Relaxed structures from a DFT study of CH3CNHCH2 adsorbed on Ir(111)

They can include metastable forms and reference structures, such as a clean host or a free molecule. Learned potentials proposed many of the starting structures, and made any amorphous part.

A slab (C3H6Ir96N), relaxed in rev-vdW-DF2 with the first 64 atoms held:
106
Lattice="10.9144 0 0 -5.4572 9.4522 0 0 0 27.5" pbc="T T F"
Ir 1.364 0.788 6
Ir 4.093 0.788 6
Ir 6.822 0.788 6
Ir 9.55 0.788 6
Ir 0 3.151 6
Ir 2.729 3.151 6
Ir 5.457 3.151 6
Ir 8.186 3.151 6
Ir -1.364 5.514 6
Ir 1.364 5.514 6
Ir 4.093 5.514 6
Ir 6.822 5.514 6
Ir -2.729 7.877 6
Ir 0 7.877 6
Ir 2.729 7.877 6
Ir 5.457 7.877 6
Ir 0 0 8.228
Ir 2.729 0 8.228
Ir 5.457 0 8.228
Ir 8.186 0 8.228
Ir -1.364 2.363 8.228
Ir 1.364 2.363 8.228
Ir 4.093 2.363 8.228
Ir 6.822 2.363 8.228
Ir -2.729 4.726 8.228
Ir 0 4.726 8.228
Ir 2.729 4.726 8.228
Ir 5.457 4.726 8.228
Ir -4.093 7.089 8.228
Ir -1.364 7.089 8.228
Ir 1.364 7.089 8.228
Ir 4.093 7.089 8.228
Ir 0 1.575 10.456
Ir 2.729 1.575 10.456
Ir 5.457 1.575 10.456
Ir 8.186 1.575 10.456
Ir -1.364 3.938 10.456
Ir 1.364 3.938 10.456
Ir 4.093 3.938 10.456
Ir 6.822 3.938 10.456
Ir -2.729 6.301 10.456
Ir 0 6.301 10.456
Ir 2.729 6.301 10.456
Ir 5.457 6.301 10.456
Ir -4.093 8.665 10.456
Ir -1.364 8.665 10.456
Ir 1.364 8.665 10.456
Ir 4.093 8.665 10.456
Ir 1.364 0.788 12.684
Ir 4.093 0.788 12.684
Ir 6.822 0.788 12.684
Ir 9.55 0.788 12.684
Ir 0 3.151 12.684
Ir 2.729 3.151 12.684
Ir 5.457 3.151 12.684
Ir 8.186 3.151 12.684
Ir -1.364 5.514 12.684
Ir 1.364 5.514 12.684
Ir 4.093 5.514 12.684
Ir 6.822 5.514 12.684
Ir -2.729 7.877 12.684
Ir 0 7.877 12.684
Ir 2.729 7.877 12.684
Ir 5.457 7.877 12.684
Ir 1.373 2.366 14.896
Ir 4.097 2.361 14.903
Ir 6.828 2.353 14.896
Ir 9.553 2.354 14.9
Ir -2.724 4.723 14.896
Ir 0.011 4.731 14.898
Ir 2.733 4.738 14.916
Ir 5.456 4.727 14.897
Ir -4.092 7.087 14.898
Ir -1.35 7.089 14.897
Ir 1.376 7.091 14.931
Ir 4.078 7.082 14.917
Ir 0.019 9.439 14.918
Ir 2.722 9.436 14.912
Ir 5.453 9.441 14.902
Ir -2.718 9.45 14.901
Ir 0.017 1.569 17.082
Ir 2.737 1.57 17.082
Ir 5.465 1.584 17.072
Ir 8.202 1.582 17.075
Ir -1.355 3.927 17.082
Ir 1.366 3.92 17.074
Ir 4.114 3.921 17.078
Ir 6.833 3.934 17.08
Ir -2.718 6.292 17.079
Ir -0.02 6.275 17.077
Ir 5.488 6.294 17.076
Ir -4.078 8.659 17.081
Ir -1.372 8.656 17.077
Ir 4.132 8.674 17.073
Ir 2.746 6.288 17.193
Ir 1.369 8.663 17.261
C 1.449 8.512 19.236
C 2.72 6.358 19.286
H 2.227 5.45 19.671
H 3.755 6.366 19.665
H 5.208 0.152 19.937
H 6.705 1.084 19.906
N 2.031 7.511 19.865
C 6.289 0.092 20.137
H 2.011 7.536 20.89
H 0.993 9.323 21.207

A slab (C3H6Ir96N), relaxed in rev-vdW-DF2 with the first 64 atoms held:
106
Lattice="10.9144 0 0 -5.4572 9.4522 0 0 0 27.5" pbc="T T F"
Ir 1.364 0.788 6
Ir 4.093 0.788 6
Ir 6.822 0.788 6
Ir 9.55 0.788 6
Ir 0 3.151 6
Ir 2.729 3.151 6
Ir 5.457 3.151 6
Ir 8.186 3.151 6
Ir -1.364 5.514 6
Ir 1.364 5.514 6
Ir 4.093 5.514 6
Ir 6.822 5.514 6
Ir -2.729 7.877 6
Ir 0 7.877 6
Ir 2.729 7.877 6
Ir 5.457 7.877 6
Ir 0 0 8.228
Ir 2.729 0 8.228
Ir 5.457 0 8.228
Ir 8.186 0 8.228
Ir -1.364 2.363 8.228
Ir 1.364 2.363 8.228
Ir 4.093 2.363 8.228
Ir 6.822 2.363 8.228
Ir -2.729 4.726 8.228
Ir 0 4.726 8.228
Ir 2.729 4.726 8.228
Ir 5.457 4.726 8.228
Ir -4.093 7.089 8.228
Ir -1.364 7.089 8.228
Ir 1.364 7.089 8.228
Ir 4.093 7.089 8.228
Ir 0 1.575 10.456
Ir 2.729 1.575 10.456
Ir 5.457 1.575 10.456
Ir 8.186 1.575 10.456
Ir -1.364 3.938 10.456
Ir 1.364 3.938 10.456
Ir 4.093 3.938 10.456
Ir 6.822 3.938 10.456
Ir -2.729 6.301 10.456
Ir 0 6.301 10.456
Ir 2.729 6.301 10.456
Ir 5.457 6.301 10.456
Ir -4.093 8.665 10.456
Ir -1.364 8.665 10.456
Ir 1.364 8.665 10.456
Ir 4.093 8.665 10.456
Ir 1.364 0.788 12.684
Ir 4.093 0.788 12.684
Ir 6.822 0.788 12.684
Ir 9.55 0.788 12.684
Ir 0 3.151 12.684
Ir 2.729 3.151 12.684
Ir 5.457 3.151 12.684
Ir 8.186 3.151 12.684
Ir -1.364 5.514 12.684
Ir 1.364 5.514 12.684
Ir 4.093 5.514 12.684
Ir 6.822 5.514 12.684
Ir -2.729 7.877 12.684
Ir 0 7.877 12.684
Ir 2.729 7.877 12.684
Ir 5.457 7.877 12.684
Ir 0 0.002 14.897
Ir 8.189 0.002 14.887
Ir 4.111 2.342 14.918
Ir 6.811 2.341 14.919
Ir 1.366 2.365 14.898
Ir 9.542 2.366 14.907
Ir -2.725 4.718 14.905
Ir 0.003 4.742 14.905
Ir 2.729 4.717 14.906
Ir 5.461 4.709 14.898
Ir -4.087 7.084 14.9
Ir -1.354 7.091 14.915
Ir 1.362 7.087 14.909
Ir 4.096 7.084 14.896
Ir -2.715 9.448 14.91
Ir 0.017 9.445 14.902
Ir -0.003 1.577 17.079
Ir 2.691 1.595 17.068
Ir 8.197 1.558 17.078
Ir 1.361 3.946 17.082
Ir 4.108 3.917 17.089
Ir 6.825 3.915 17.085
Ir -1.35 3.953 17.086
Ir 2.789 6.249 17.076
Ir -2.746 6.268 17.09
Ir 5.474 6.285 17.079
Ir 1.448 8.604 17.133
Ir -4.114 8.66 17.076
Ir -1.433 8.667 17.084
Ir 4.11 8.658 17.074
Ir 5.451 1.531 17.234
Ir 0.002 6.346 17.246
C 0.475 7.794 18.75
N -0.644 8.739 19.026
C 5.209 0.722 19.184
H 6.152 0.801 19.744
H 4.393 1.239 19.707
H 1.969 6.628 19.793
H -1.29 8.406 19.758
C 1.131 7.301 20.017
H 0.405 6.749 20.642
H 1.517 8.153 20.606
